Relaxed structures from a DFT study of these cases:
- cleavage on the (111) plane of Pt (Fm-3m)
- the (111) surface of Pt (Fm-3m); cut between atomic planes 2.27 Å apart

They can include metastable forms, forms that only their symmetry keeps from distorting, and reference structures, such as a clean host or a free molecule. Many lattices were held, and may come from another functional. Learned potentials proposed many of the starting structures, and made any amorphous part.

A slab (7 Pt atoms), relaxed in r2SCAN with the first atom held:
7
Lattice="2.7858 0 0 1.3929 2.4126 0 0 0 26.1" pbc="T T F"
Pt 1.393 0.804 13.074
Pt 1.416 0.824 6.234
Pt 2.788 1.624 8.54
Pt 2.783 0.007 10.81
Pt 2.792 1.604 15.338
Pt 1.396 2.407 17.606
Pt 1.384 0.795 19.911
